Relaxed surfaces of Pt5GaSi (P4/mmm)

Miller indices refer to the conventional cell with roughly a = 3.9 Å, c = 6.8 Å. A slab's termination, or an adsorbate's site, needn't be the most stable one. Unless it was free, the lattice is the bulk crystal's, which may come from another functional.

A (112) slab (5 Ga, 25 Pt and 5 Si atoms), relaxed in r2SCAN:
35
Lattice="5.5282 0 0 0 8.8868 0 0 0 23.2119" pbc="T T F"
Pt 0 5.554 7.166
Si 2.764 1.101 7.28
Pt 1.366 3.227 7.322
Pt 4.162 3.227 7.322
Ga 2.764 5.582 7.292
Pt 1.402 7.92 7.419
Pt 4.126 7.92 7.419
Pt 1.369 1.24 9.227
Pt 4.159 1.24 9.227
Si 0 8.1 9.345
Ga 0 3.739 9.553
Pt 1.382 6.063 9.593
Pt 4.146 6.063 9.593
Pt 2.764 3.609 9.657
Pt 1.369 8.413 11.34
Pt 4.159 8.413 11.34
Pt 0 2.009 11.606
Ga 2.764 2.009 11.606
Si 2.764 6.452 11.606
Pt 1.369 4.491 11.872
Pt 4.159 4.491 11.872
Pt 2.764 0.408 13.555
Pt 1.382 6.842 13.619
Pt 4.146 6.842 13.619
Ga 0 0.279 13.659
Si 0 4.805 13.867
Pt 1.369 2.778 13.985
Pt 4.159 2.778 13.985
Pt 1.402 4.985 15.793
Pt 4.126 4.985 15.793
Pt 1.366 0.791 15.89
Pt 4.162 0.791 15.89
Si 2.764 2.917 15.932
Ga 2.764 7.323 15.92
Pt 0 7.351 16.045

A (111) slab (8 Ga, 40 Pt and 8 Si atoms), relaxed in r2SCAN:
56
Lattice="7.9808 0 0 -3.8293 10.3721 0 0 0 24.4953" pbc="T T F"
Si 2.978 0.864 7.704
Pt -2.19 9.408 7.719
Pt 0.753 1.738 7.883
Pt -0.091 4.516 7.993
Pt -1.1 6.93 8.118
Pt 6.093 2.54 8.23
Ga 5.104 4.861 8.444
Pt 4.162 7.341 8.391
Ga 3.371 9.893 8.439
Pt 4.846 0.243 9.019
Pt 3.462 2.717 8.962
Pt 2.491 5.296 8.957
Pt 1.56 7.804 8.954
Si -0.639 8.801 9.453
Si 1.102 3.362 9.596
Pt -0.33 1.285 10.397
Pt -1.125 3.958 10.5
Pt -2.238 6.497 10.522
Pt -2.939 9.127 10.467
Ga 3.213 6.92 10.905
Ga 5.204 1.918 10.967
Pt 4.125 4.297 11.167
Pt 2.302 9.303 11.231
Pt 2.209 2.353 11.396
Pt 0.187 7.542 11.351
Pt -0.413 10.216 11.405
Pt 1.395 5.011 11.466
Si 1.133 0.407 12.201
Si -0.811 5.605 12.295
Pt 6.908 1.001 13.03
Pt 6.095 3.659 13.099
Pt 4.887 6.168 13.091
Pt 4.287 8.842 13.144
Pt 4.178 1.715 13.329
Pt 2.172 7.081 13.265
Ga 3.099 4.094 13.528
Ga 1.261 9.464 13.59
Pt 1.447 2.054 13.995
Pt -0.568 7.257 14.029
Pt -1.269 9.887 13.973
Pt 0.652 4.727 14.098
Si -0.779 2.65 14.9
Si 5.113 7.583 15.043
Pt 5.812 0.715 15.538
Pt 4.841 3.295 15.533
Pt 3.457 5.769 15.476
Pt 2.913 8.58 15.541
Ga 3.199 1.15 16.051
Ga 1.103 6.491 16.056
Pt 0.312 9.043 16.104
Pt 2.21 3.472 16.266
Pt -2.407 9.454 16.377
Pt 0.413 1.496 16.502
Pt -0.43 4.274 16.612
Si 5.325 5.148 16.791
Pt -1.317 6.976 16.777

A (111) slab (12 Ga, 60 Pt and 12 Si atoms), relaxed in r2SCAN:
84
Lattice="7.9808 0 0 -3.8293 10.3721 0 0 0 29.6329" pbc="T T F"
Si 2.747 0.78 7.69
Pt -2.373 9.27 7.796
Pt 0.599 1.677 7.902
Pt -0.214 4.357 8.014
Pt -1.075 6.862 8.049
Pt 5.951 2.401 8.384
Ga 5.151 4.796 8.367
Ga 3.207 9.926 8.461
Pt 4.14 7.102 8.551
Pt 3.269 2.748 8.788
Pt 2.172 5.304 8.844
Pt 1.532 7.883 8.906
Pt 4.569 0.191 8.996
Si -0.742 8.624 9.571
Si 1.08 3.264 9.709
Pt -0.314 1.343 10.451
Pt -1.144 3.981 10.523
Pt -3.003 9.167 10.476
Pt -2.023 6.603 10.552
Pt 4.104 4.583 10.767
Ga 5.059 1.906 10.972
Ga 3.15 7.011 10.958
Pt 2.259 9.452 11.099
Pt 2.486 2.392 11.521
Pt 1.405 4.935 11.498
Pt 0.356 7.5 11.462
Pt -0.474 10.131 11.484
Si 1.128 0.469 12.202
Si -0.803 5.513 12.351
Pt 5.735 3.596 12.942
Pt 6.841 1.043 13.004
Pt 4.913 6.221 13.004
Pt 4.1 8.864 13.052
Pt 2.218 6.895 13.389
Ga 3.167 4.11 13.507
Ga 1.236 9.319 13.531
Pt 4.131 1.413 13.63
Pt -1.492 9.744 14.049
Pt 1.424 1.998 14.071
Pt 0.649 4.652 14.142
Pt -0.481 7.177 14.085
Si -0.801 2.742 14.736
Si -2.706 7.749 14.897
Pt 4.955 3.315 15.547
Pt 3.825 5.839 15.491
Pt 5.966 0.747 15.584
Pt 3.05 8.493 15.562
Pt 0.343 9.078 16.003
Ga 3.238 1.172 16.102
Ga 1.306 6.381 16.126
Pt 2.256 3.596 16.244
Pt 0.374 1.627 16.581
Pt -0.439 4.27 16.629
Pt -2.368 9.449 16.629
Pt -1.261 6.895 16.691
Si 5.277 4.978 17.281
Si 3.346 10.022 17.431
Pt 4.947 0.36 18.149
Pt 3.069 5.556 18.135
Pt 1.988 8.099 18.112
Pt 4.118 2.991 18.171
Pt 2.215 1.039 18.534
Ga 1.324 3.48 18.675
Ga -0.585 8.585 18.661
Pt 0.37 5.908 18.866
Pt 6.497 3.888 19.081
Pt -2.363 6.51 19.109
Pt 7.477 1.324 19.157
Pt -3.193 9.148 19.182
Si 3.394 7.227 19.924
Si 5.216 1.867 20.062
Pt -0.095 10.301 20.637
Pt 2.942 2.608 20.727
Pt 2.301 5.187 20.789
Pt 1.205 7.743 20.845
Pt 0.334 3.389 21.081
Ga 1.266 0.565 21.172
Pt -1.477 8.09 21.249
Ga -0.677 5.695 21.266
Pt 5.549 3.629 21.584
Pt 4.688 6.134 21.619
Pt 3.875 8.814 21.731
Pt 6.846 1.221 21.837
Si 1.727 9.712 21.943

A (312) slab (9 Ga, 45 Pt and 9 Si atoms), relaxed in r2SCAN:
63
Lattice="8.8868 0 0 2.0089 10.2713 0 0 0 23.7188" pbc="T T F"
Pt 2.758 2.724 7.071
Pt 6.568 2.163 7.372
Ga 7.367 4.572 7.429
Si 3.061 5.041 7.424
Pt 7.416 7.114 7.41
Pt 2.953 7.408 7.447
Pt 1.752 0.189 7.572
Pt 4.298 0.802 8.023
Si 9.583 8.013 8
Pt 9.133 2.723 8.109
Pt 9.68 5.56 8.103
Ga 5.345 8.51 8.057
Pt 8.082 0.003 8.357
Pt 5.098 5.745 8.376
Pt 7.702 9.053 9.337
Si 6.223 1.151 9.44
Pt 2.477 3.861 9.42
Pt 6.455 3.606 9.683
Pt 3.15 8.818 9.712
Ga 1.812 1.119 9.814
Pt 7.432 6.179 9.921
Pt 9.77 7.389 10.337
Ga 8.99 4.258 10.509
Pt 4.177 2.039 10.559
Si 4.452 4.509 10.62
Pt 8.232 1.727 10.754
Pt 4.789 6.913 10.901
Pt 5.533 9.615 11.069
Pt 6.008 0.315 11.638
Pt 2.425 5.39 11.633
Pt 1.719 2.639 11.859
Si 2.724 7.775 11.859
Ga 7.167 7.775 11.859
Pt 6.318 4.963 12.081
Pt 3.023 10.159 12.086
Pt 8.802 5.935 12.649
Pt 9.546 8.637 12.818
Pt 4.094 3.551 12.965
Si 7.873 0.769 13.098
Ga 3.336 1.02 13.209
Pt 8.148 3.239 13.16
Pt 4.564 8.161 13.382
Pt 6.903 9.371 13.798
Ga 1.627 4.159 13.905
Pt 5.87 1.672 14.036
Pt 2.298 6.731 14.006
Pt 0.962 1.417 14.299
Si 6.102 4.127 14.279
Pt 6.632 6.496 14.382
Pt 9.237 9.805 15.343
Pt 4.243 5.275 15.362
Pt 3.192 2.555 15.61
Pt 4.654 9.99 15.615
Pt 8.028 4.476 15.696
Ga 8.99 7.039 15.662
Si 4.752 7.537 15.719
Pt 1.687 5.089 16.147
Si 0.378 0.238 16.295
Ga 4.959 0.706 16.289
Pt 5.758 3.115 16.346
Pt 2.495 8.141 16.271
Pt 6.919 8.435 16.309
Pt 0.681 2.554 16.647

A (312) slab (14 Ga, 70 Pt and 14 Si atoms), relaxed in r2SCAN:
98
Lattice="8.8868 0 0 2.0089 10.2713 0 0 0 29.5428" pbc="T T F"
Pt 2.914 2.668 7.232
Pt 6.545 2.168 7.449
Pt 7.537 7.136 7.441
Pt 3.062 7.309 7.422
Ga 7.462 4.56 7.461
Si 3.099 4.963 7.563
Pt 1.792 0.167 7.656
Pt 9.209 2.65 7.967
Ga 5.37 8.404 8.013
Pt 4.393 0.645 8.115
Si 9.761 7.993 8.116
Pt 9.716 5.534 8.201
Pt 8.078 0.079 8.319
Pt 5.199 5.697 8.343
Pt 7.929 9.012 9.408
Si 6.258 1.14 9.584
Pt 2.386 3.807 9.58
Pt 6.493 3.618 9.711
Pt 2.995 8.778 9.654
Ga 1.807 1.248 9.84
Pt 7.436 6.233 9.961
Pt 9.826 7.294 10.483
Pt 5.497 9.539 10.462
Pt 4.201 2.025 10.612
Si 4.459 4.511 10.586
Pt 8.306 1.801 10.71
Ga 8.992 4.333 10.695
Pt 4.751 6.909 10.804
Pt 5.842 0.175 11.796
Pt 2.504 5.41 11.773
Si 2.813 7.817 11.945
Ga 7.194 7.885 11.926
Pt 3.094 10.238 11.972
Pt 1.829 2.689 12.129
Pt 6.349 5.015 12.052
Pt 8.827 5.957 12.734
Si 7.89 0.821 12.937
Pt 4.255 3.579 12.902
Pt 9.617 8.652 12.902
Ga 3.531 0.782 12.998
Pt 8.153 3.244 13.108
Pt 4.892 8.472 13.069
Pt 5.92 1.726 14.088
Pt 2.303 6.759 14.153
Pt 0.914 1.379 14.341
Si 6.202 4.14 14.317
Ga 1.699 4.183 14.266
Pt 6.498 6.579 14.286
Pt 7.253 9.301 14.401
Pt 3.354 2.264 15.142
Si 4.404 7.426 15.226
Pt 9.692 10.186 15.202
Pt 4.109 4.986 15.256
Ga 8.908 7.382 15.277
Pt 8.303 4.807 15.39
Pt 4.686 9.839 15.455
Pt 2.454 8.322 16.435
Ga 5.066 0.512 16.545
Pt 5.714 3.093 16.474
Si 0.707 0.473 16.606
Pt 0.989 2.913 16.64
Pt 6.352 7.986 16.641
Pt 1.78 5.608 16.809
Pt 8.777 8.876 17.414
Pt 4.257 6.551 17.491
Pt 7.512 1.327 17.571
Ga 3.412 3.68 17.617
Si 7.794 3.748 17.597
Pt 2.755 1.119 17.747
Pt 8.103 6.155 17.77
Pt 5.855 4.656 18.739
Ga 1.615 7.232 18.848
Pt 2.301 9.765 18.832
Pt 6.405 9.54 18.931
Si 6.147 7.054 18.956
Pt 5.109 2.026 19.081
Pt 9.666 4.271 19.06
Pt 3.171 5.332 19.582
Ga 6.79 0.046 19.703
Pt 4.114 7.947 19.832
Pt 7.611 2.787 19.889
Si 2.339 0.154 19.959
Pt 8.22 7.758 19.963
Pt 2.677 2.553 20.135
Pt 0.52 1.215 21.224
Pt 5.408 5.869 21.199
Pt 9.777 6.032 21.342
Pt 4.204 0.649 21.428
Si 0.845 3.572 21.427
Ga 5.236 3.161 21.53
Pt 10.284 8.915 21.575
Pt 6.805 1.127 21.886
Si 7.507 6.602 21.98
Pt 7.545 4.256 22.121
Pt 3.069 4.429 22.102
Ga 3.144 7.005 22.082
Pt 4.061 9.397 22.094
Pt 7.692 8.897 22.31

A (001) slab (4 Ga, 20 Pt and 4 Si atoms), relaxed in r2SCAN with the first 10 atoms held:
28
Lattice="5.5282 0 0 0 5.5282 0 0 0 26.1271" pbc="T T F"
Pt 0 0 12.059
Ga 2.764 0 12.059
Ga 0 2.764 12.059
Pt 2.764 2.764 12.059
Pt 1.382 1.382 14.068
Pt 4.146 1.382 14.068
Pt 1.382 4.146 14.068
Pt 4.146 4.146 14.068
Si 0 0 15.538
Si 2.764 2.764 15.538
Pt 1.767 0.997 7.195
Pt 4.531 1.767 7.195
Pt 0.997 3.761 7.195
Pt 3.761 4.531 7.195
Si 0 0 8.514
Si 2.764 2.764 8.514
Pt 1.432 1.332 10.071
Pt 4.196 1.432 10.071
Pt 1.332 4.096 10.071
Pt 4.096 4.196 10.071
Pt 1.381 1.383 17.009
Pt 4.145 1.381 17.009
Pt 1.383 4.147 17.009
Pt 4.147 4.145 17.009
Ga 2.764 0 18.872
Ga 0 2.764 18.872
Pt 0 0 19.022
Pt 2.764 2.764 19.022

A (113) slab (12 Ga, 60 Pt and 12 Si atoms), relaxed in r2SCAN:
84
Lattice="5.5282 0 0 0 21.6495 0 0 0 24.8803" pbc="T T F"
Ga 2.764 0.286 7.368
Pt 0 21.482 7.358
Pt 1.37 2.374 7.799
Pt 4.159 2.374 7.799
Pt 1.382 13.281 7.844
Pt 4.147 13.281 7.844
Si 2.764 4.308 8.079
Si 0 15.278 8.06
Pt 1.366 6.29 8.264
Pt 4.162 6.29 8.264
Pt 1.436 17.243 8.432
Pt 4.093 17.243 8.432
Pt 2.764 19.675 8.482
Ga 0 19.346 8.625
Pt 0 8.503 8.982
Ga 2.764 8.7 8.957
Pt 1.367 10.942 9.38
Pt 4.161 10.942 9.38
Pt 1.387 0.226 9.653
Pt 4.141 0.226 9.653
Si 0 2.267 9.776
Si 2.764 12.869 9.8
Pt 1.4 14.928 9.985
Pt 4.128 14.928 9.985
Pt 1.381 4.245 10.111
Pt 4.148 4.245 10.111
Pt 2.764 6.668 10.591
Ga 0 6.554 10.691
Ga 2.764 17.448 10.686
Pt 0 17.15 10.85
Pt 1.367 19.635 11.139
Pt 4.161 19.635 11.139
Pt 1.396 8.994 11.363
Pt 4.132 8.994 11.363
Si 0 10.986 11.44
Pt 1.389 2.019 11.749
Pt 4.139 2.019 11.749
Si 2.764 21.612 11.687
Pt 1.393 12.953 11.864
Pt 4.136 12.953 11.864
Pt 2.764 15.459 12.29
Ga 2.764 4.568 12.383
Ga 0 15.201 12.497
Pt 0 4.311 12.591
Pt 1.371 6.816 13.016
Pt 4.157 6.816 13.016
Pt 1.375 17.751 13.131
Pt 4.153 17.751 13.131
Si 0 19.807 13.194
Si 2.764 8.783 13.44
Pt 1.368 10.775 13.517
Pt 4.161 10.775 13.517
Pt 1.397 0.134 13.742
Pt 4.131 0.134 13.742
Pt 2.764 2.62 14.03
Ga 0 2.321 14.194
Ga 2.764 13.216 14.189
Pt 0 13.101 14.289
Pt 1.384 15.525 14.769
Pt 4.145 15.525 14.769
Pt 1.364 4.842 14.895
Pt 4.164 4.842 14.895
Si 0 6.9 15.081
Si 2.764 17.503 15.105
Pt 1.377 19.543 15.227
Pt 4.151 19.543 15.227
Pt 1.397 8.828 15.5
Pt 4.131 8.828 15.5
Ga 0 11.069 15.924
Pt 2.764 11.267 15.898
Ga 2.764 0.424 16.256
Pt 0 0.095 16.398
Pt 1.328 2.527 16.448
Pt 4.2 2.527 16.448
Pt 1.398 13.48 16.617
Pt 4.13 13.48 16.617
Si 2.764 4.492 16.821
Si 0 15.461 16.802
Pt 1.383 6.488 17.036
Pt 4.146 6.488 17.036
Pt 1.395 17.395 17.081
Pt 4.134 17.395 17.081
Ga 0 19.484 17.513
Pt 2.764 19.937 17.522

A (213) slab (16 Ga, 80 Pt and 16 Si atoms), relaxed in r2SCAN:
112
Lattice="8.8868 0 0 3.4389 17.1401 0 0 0 25.3882" pbc="T T F"
Pt 6.036 15.43 7.269
Pt 3.78 16.764 7.434
Pt 10.089 15.89 7.732
Pt 3.455 7.179 7.806
Pt 8.054 7.185 7.76
Ga 3.416 14.302 7.845
Si 8.094 14.489 7.776
Ga 1.358 5.84 7.858
Si 6.079 5.911 7.852
Pt 4.145 4.555 8.099
Pt 8.107 4.508 8.336
Pt 9.978 13.168 8.252
Pt 1.741 3.353 8.393
Pt 3.389 11.692 8.357
Pt 5.67 13.067 8.384
Pt 4.107 2.024 8.836
Pt 8.263 1.858 8.946
Pt 5.747 10.479 8.865
Ga 1.947 0.738 9.019
Si 7.871 9.157 9.011
Pt 9.884 10.519 8.957
Si 6.213 0.701 9.079
Ga 3.38 9.265 9.165
Pt 7.745 16.416 9.161
Pt 5.751 7.786 9.338
Pt 10.065 7.836 9.602
Pt 11.663 16.407 9.872
Pt 7.721 13.712 10.045
Pt 5.363 15.391 9.969
Pt 5.998 4.999 10.053
Pt 3.563 6.198 10.251
Pt 2.905 13.682 10.365
Pt 1.033 5.117 10.466
Si 9.7 12.392 10.49
Si 7.94 3.642 10.591
Pt 7.715 10.964 10.65
Ga 3.432 3.679 10.673
Ga 5.173 12.28 10.75
Pt 5.868 2.371 10.872
Pt 1.142 2.385 11.014
Pt 2.831 11 11.087
Pt 7.714 8.28 11.271
Pt 9.415 16.811 11.32
Pt 3.487 0.738 11.435
Pt 5.304 9.65 11.504
Si 9.642 7.047 11.941
Ga 5.279 7.064 11.887
Pt 2.805 8.346 11.853
Pt 4.401 16.943 11.949
Ga 6.942 15.377 12.046
Si 11.327 15.423 12.036
Pt 7.677 5.596 12.09
Pt 9.264 14.188 12.248
Pt 4.508 14.24 12.472
Pt 5.143 4.556 12.711
Pt 2.583 5.703 12.709
Pt 9.453 11.495 12.679
Pt 6.893 12.642 12.677
Pt 7.528 2.958 12.916
Pt 2.772 3.01 13.14
Ga 5.094 1.821 13.342
Pt 4.359 11.602 13.298
Pt 7.635 0.255 13.439
Si 0.71 1.775 13.352
Si 2.395 10.151 13.448
Pt 9.231 8.852 13.535
Ga 6.757 10.134 13.501
Pt 6.733 7.548 13.884
Pt 8.549 16.46 13.953
Pt 2.622 0.387 14.068
Pt 4.323 8.918 14.118
Pt 9.206 6.198 14.302
Pt 10.895 14.813 14.374
Pt 6.168 14.827 14.516
Ga 6.864 4.918 14.638
Pt 4.321 6.234 14.739
Ga 8.604 13.519 14.715
Si 4.096 13.556 14.797
Si 2.337 4.806 14.899
Pt 11.003 12.081 14.922
Pt 9.132 3.517 15.024
Pt 8.474 11 15.137
Pt 4.315 3.486 15.343
Pt 6.038 12.2 15.335
Pt 6.673 1.807 15.42
Pt 0.374 0.792 15.517
Pt 1.971 9.362 15.787
Pt 6.286 9.412 16.05
Pt 4.292 0.782 16.227
Ga 8.657 7.933 16.223
Si 5.823 16.497 16.309
Pt 2.152 6.679 16.431
Si 4.166 8.041 16.377
Pt 3.774 15.34 16.442
Ga 10.089 16.461 16.37
Pt 6.29 6.719 16.523
Pt 7.93 15.174 16.552
Pt 6.367 4.131 17.004
Pt 8.647 5.507 17.032
Pt 10.295 13.845 16.995
Pt 2.058 4.03 17.136
Pt 3.93 12.691 17.052
Pt 7.891 12.643 17.289
Ga 8.62 2.896 17.543
Si 5.957 11.287 17.536
Ga 10.678 11.358 17.53
Si 3.942 2.709 17.612
Pt 3.982 10.013 17.628
Pt 8.581 10.019 17.582
Pt 1.947 1.308 17.656
Pt 8.256 0.434 17.954
Pt 6 1.768 18.119

A (214) slab (9 Ga, 45 Pt and 9 Si atoms), relaxed in r2SCAN with the first 23 atoms held:
63
Lattice="8.7408 0 0 3.4963 9.8646 0 0 0 25.1266" pbc="T T F"
Pt 6.993 8.233 10.618
Ga 6.119 5.576 10.809
Pt 5.245 2.92 11
Pt 9.615 8.852 11.235
Si 6.993 1.264 11.426
Pt 8.741 6.196 11.426
Pt 7.867 3.54 11.617
Pt 3.496 9.472 11.851
Ga 2.622 6.816 12.042
Pt 1.748 4.159 12.233
Pt 2.622 0.227 12.468
Si 3.496 2.503 12.659
Pt 5.245 7.435 12.659
Pt 4.37 4.779 12.85
Pt 5.245 0.846 13.084
Ga 7.867 8.055 13.275
Pt 6.993 5.399 13.466
Pt 7.867 1.466 13.701
Si 8.741 3.742 13.892
Pt 10.489 8.674 13.892
Pt 9.615 6.018 14.083
Pt 1.748 2.086 14.317
Ga 4.37 9.294 14.508
Ga 8.028 1.438 7.359
Pt 10.591 8.988 7.469
Pt 2.76 4.979 7.685
Si 3.533 7.301 7.785
Pt 1.597 2.551 7.86
Pt 4.51 9.545 7.949
Pt 5.347 5.443 8.376
Pt 3.514 0.48 8.528
Ga 4.372 2.988 8.451
Pt 7.358 3.605 8.499
Pt 7.782 6.293 8.841
Si 8.697 8.662 8.892
Pt 6.096 1.143 9.098
Pt 10.419 6.972 9.351
Ga 9.546 4.445 9.48
Pt 8.752 1.61 9.88
Pt 4.379 7.563 9.999
Si 5.281 9.842 10.186
Pt 3.407 4.984 10.281
Pt 2.624 2.29 10.433
Pt 3.503 6.605 14.693
Pt 4.409 2.692 14.872
Pt 3.488 0.012 15.056
Si 5.27 4.937 15.125
Pt 6.141 7.209 15.28
Pt 7.059 3.231 15.601
Pt 8.781 7.935 15.914
Pt 9.638 3.919 16.173
Si 10.5 6.243 16.39
Pt 8.924 1.244 16.463
Pt 11.429 8.522 16.489
Pt 3.477 4.617 16.76
Ga 2.645 2.06 16.866
Ga 6.593 0.649 17.103
Pt 5.2 8.989 17.067
Pt 6.069 5.154 17.322
Pt 5.103 2.562 17.523
Si 6.995 7.469 17.523
Pt 4.211 0.008 17.633
Pt 8.657 5.874 17.832

A (223) slab (9 Ga, 45 Pt and 9 Si atoms), relaxed in r2SCAN with the first 21 atoms held:
63
Lattice="5.5282 0 0 2.7641 16.1993 0 0 0 24.4705" pbc="T T F"
Pt 1.382 6.996 10.672
Pt 4.146 6.996 10.672
Pt 2.764 4.562 10.831
Ga 5.528 4.562 10.831
Pt 1.382 2.129 10.99
Pt 4.146 2.129 10.99
Si 5.528 0.159 11.424
Pt 4.146 14.388 11.859
Pt 6.91 14.388 11.859
Ga 2.764 11.954 12.018
Pt 5.528 11.954 12.018
Pt 4.146 9.521 12.177
Pt 6.91 9.521 12.177
Si 2.764 7.551 12.612
Pt 1.382 5.581 13.046
Pt 4.146 5.581 13.046
Ga 2.764 3.147 13.205
Pt 5.528 3.147 13.205
Pt 1.382 0.714 13.364
Pt 4.146 0.714 13.364
Si 5.528 14.943 13.799
Pt 5.528 14.831 7.221
Pt 1.335 0.982 7.27
Pt 4.193 0.982 7.27
Ga 2.764 14.771 7.34
Pt 4.175 12.502 7.545
Pt 6.881 12.502 7.545
Si 2.764 10.436 7.868
Pt 4.14 8.45 8.292
Pt 6.916 8.45 8.292
Pt 5.528 6.018 8.421
Ga 2.764 6.078 8.506
Pt 1.34 3.639 8.645
Pt 4.188 3.639 8.645
Si 2.764 1.682 9.022
Pt 4.154 15.776 9.54
Pt 6.902 15.776 9.54
Pt 2.764 13.312 9.748
Ga 5.528 13.405 9.675
Pt 4.15 10.893 9.791
Pt 6.906 10.893 9.791
Si 5.528 8.955 10.213
Pt 4.144 12.997 14.219
Pt 6.913 12.997 14.219
Ga 5.528 10.594 14.295
Pt 2.764 10.541 14.408
Pt 1.378 8.066 14.486
Pt 4.151 8.066 14.486
Si 5.528 6.079 15.083
Pt 1.363 4.002 15.433
Pt 4.165 4.002 15.433
Ga 5.528 1.556 15.558
Pt 2.764 1.672 15.641
Pt 4.153 15.47 15.727
Pt 6.903 15.47 15.727
Si 2.764 13.565 16.173
Pt 5.528 9.359 16.549
Pt 4.165 11.646 16.588
Pt 6.891 11.646 16.588
Ga 2.764 9.28 16.702
Si 2.764 5.171 16.847
Pt 1.352 6.989 16.977
Pt 4.176 6.989 16.977

A (213) slab (8 Ga, 40 Pt and 8 Si atoms), relaxed in r2SCAN with the first 21 atoms held:
56
Lattice="8.7408 0 0 -1.7482 8.7131 0 0 0 25.0639" pbc="T T F"
Pt 2.622 1.552 10.6
Pt 3.496 4.209 10.787
Pt 4.37 6.865 10.974
Pt 5.245 2.079 11.298
Si 6.993 0.379 11.485
Ga 6.119 4.735 11.485
Pt 6.993 7.392 11.672
Pt 7.867 2.605 11.996
Pt 0 5.261 12.183
Pt 0.874 7.918 12.37
Pt 1.748 3.131 12.694
Si 3.496 1.431 12.881
Ga 2.622 5.787 12.881
Pt 3.496 8.444 13.068
Pt 4.37 3.657 13.392
Pt 5.245 6.313 13.579
Pt 7.867 0.257 13.766
Pt 6.993 4.183 14.09
Si 0 2.483 14.277
Ga -0.874 6.84 14.277
Pt 1.748 0.783 14.464
Pt 5.364 7.584 7.282
Si 7.029 5.895 7.424
Ga 7.94 1.307 7.492
Pt -0.088 4.11 7.636
Pt -0.772 8.09 7.88
Pt 1.679 2.072 7.95
Pt 2.492 4.636 8.269
Pt 1.762 8.695 8.529
Si 3.434 6.934 8.565
Ga 4.169 2.578 8.684
Pt 5.159 5.222 8.786
Pt 6.638 2.991 9.002
Pt 6.072 0.414 9.261
Pt -0.951 5.711 9.662
Pt -0.008 1.052 9.947
Ga 0.84 3.63 10.148
Si 0 7.998 10.098
Pt 1.742 6.366 10.249
Pt 0.888 4.656 14.785
Pt 1.719 7.341 14.91
Pt 4.43 1.337 15.098
Pt 3.534 5.275 15.493
Si 5.261 3.57 15.633
Pt 7.106 1.704 15.906
Pt 6.206 5.852 16.155
Pt -1.467 8.375 16.504
Pt 0.916 2.411 16.567
Pt -0.019 6.138 16.85
Ga 4.873 7.788 16.92
Ga 2.675 0.448 17.004
Si 1.796 4.63 17.053
Pt 3.485 2.997 17.262
Pt 2.511 7.025 17.428
Pt 5.117 0.865 17.702
Pt 6.114 3.412 17.724

A (214) slab (9 Ga, 45 Pt and 9 Si atoms), relaxed in r2SCAN with the first 23 atoms held:
63
Lattice="8.7408 0 0 3.4963 9.8646 0 0 0 25.083" pbc="T T F"
Pt 4.37 4.779 10.575
Pt 5.245 0.846 10.809
Ga 7.867 8.055 11
Pt 6.993 5.399 11.191
Pt 7.867 1.466 11.426
Si 8.741 3.742 11.617
Pt 10.489 8.674 11.617
Pt 9.615 6.018 11.808
Pt 1.748 2.086 12.042
Ga 4.37 9.294 12.233
Pt 3.496 6.638 12.424
Pt 4.37 2.705 12.659
Pt 3.496 0.049 12.85
Si 5.245 4.981 12.85
Pt 6.119 7.258 13.041
Pt 6.993 3.325 13.275
Ga 6.119 0.669 13.466
Pt 8.741 7.877 13.657
Pt 9.615 3.944 13.892
Pt 8.741 1.288 14.083
Si 10.489 6.221 14.083
Pt 11.363 8.497 14.274
Pt 3.496 4.564 14.508
Pt 8.839 1.682 7.648
Ga 9.702 4.129 7.559
Pt 10.614 6.66 7.661
Pt 3.703 4.802 7.824
Si 1.719 0 7.914
Pt 4.396 7.484 7.862
Pt 2.722 2.27 8.153
Pt 6.974 8.323 8.399
Ga 5.998 5.453 8.53
Pt 5.287 2.819 8.786
Pt 8.351 6.079 8.8
Pt 9.508 8.715 9
Si 6.959 1.152 9.06
Pt 7.831 3.497 9.391
Pt 3.435 9.429 9.534
Pt 1.75 4.2 9.99
Ga 2.657 6.778 9.972
Pt 2.581 0.281 10.179
Si 3.508 2.5 10.399
Pt 5.262 7.5 10.443
Ga 2.61 1.984 14.618
Pt 5.287 9.122 14.889
Pt 6.148 5.273 15.018
Si 7.026 7.516 15.347
Pt 5.568 2.545 15.369
Pt 7.945 9.8 15.401
Pt 8.77 5.798 15.78
Ga 8.043 3.059 16.146
Pt 7.07 0.317 16.313
Pt 2.637 6.461 16.349
Si 3.602 8.683 16.548
Pt 0.978 1.178 16.665
Pt 1.733 3.831 16.657
Pt 5.248 7.061 17.01
Pt 3.503 1.895 17.071
Ga 4.25 4.525 17.062
Pt 6.728 4.732 17.558
Pt 7.824 7.638 17.568
Si 5.082 0.003 17.67
Pt 6.021 2.167 18

A (102) slab (8 Ga, 40 Pt and 8 Si atoms), relaxed in r2SCAN with the first 22 atoms held:
56
Lattice="7.818 0 0 0 10.4659 0 0 0 24.6152" pbc="T T F"
Pt 0 9.376 11.008
Pt 3.909 9.376 11.008
Pt 0 1.706 11.209
Pt 3.909 1.706 11.209
Si 0 6.939 11.209
Si 3.909 6.939 11.209
Pt 0 4.501 11.411
Pt 3.909 4.501 11.411
Pt 1.955 7.916 12.308
Pt 5.864 7.916 12.308
Ga 1.955 0.246 12.509
Ga 5.864 0.246 12.509
Pt 1.955 3.041 12.71
Pt 5.864 3.041 12.71
Pt 0 6.456 13.607
Pt 3.909 6.456 13.607
Si 0 4.019 13.808
Si 3.909 4.019 13.808
Pt 0 9.252 13.808
Pt 3.909 9.252 13.808
Pt 0 1.581 14.009
Pt 3.909 1.581 14.009
Ga 5.864 6.489 7.455
Ga 1.955 6.358 7.561
Pt 5.864 8.956 7.634
Pt 1.955 8.908 7.655
Pt 1.955 3.878 7.885
Pt 4.458 4.612 8.333
Pt 7.269 4.612 8.333
Pt 0.128 1.988 8.484
Pt 3.781 1.988 8.484
Si 0.002 9.948 8.561
Si 3.907 9.948 8.561
Pt 3.917 7.403 8.822
Pt 7.81 7.403 8.822
Pt 5.864 0.442 9.637
Pt 1.955 0.362 9.712
Ga 5.864 3.059 9.819
Pt 1.955 5.931 10.125
Ga 1.955 3.173 10.189
Pt 5.864 6.016 10.235
Pt 5.864 5.045 14.947
Pt 1.955 5.104 14.92
Ga 1.955 7.73 15.026
Pt 5.864 10.408 15.299
Pt 1.955 1.472 16.057
Pt 0.132 3.687 16.16
Pt 3.777 3.687 16.16
Pt 3.932 6.676 16.282
Pt 7.795 6.676 16.282
Ga 5.864 8.135 16.274
Pt 0.588 9.508 16.394
Pt 3.321 9.508 16.394
Si 4.266 1.292 16.463
Si 7.461 1.292 16.463
Pt 5.864 2.587 17.478
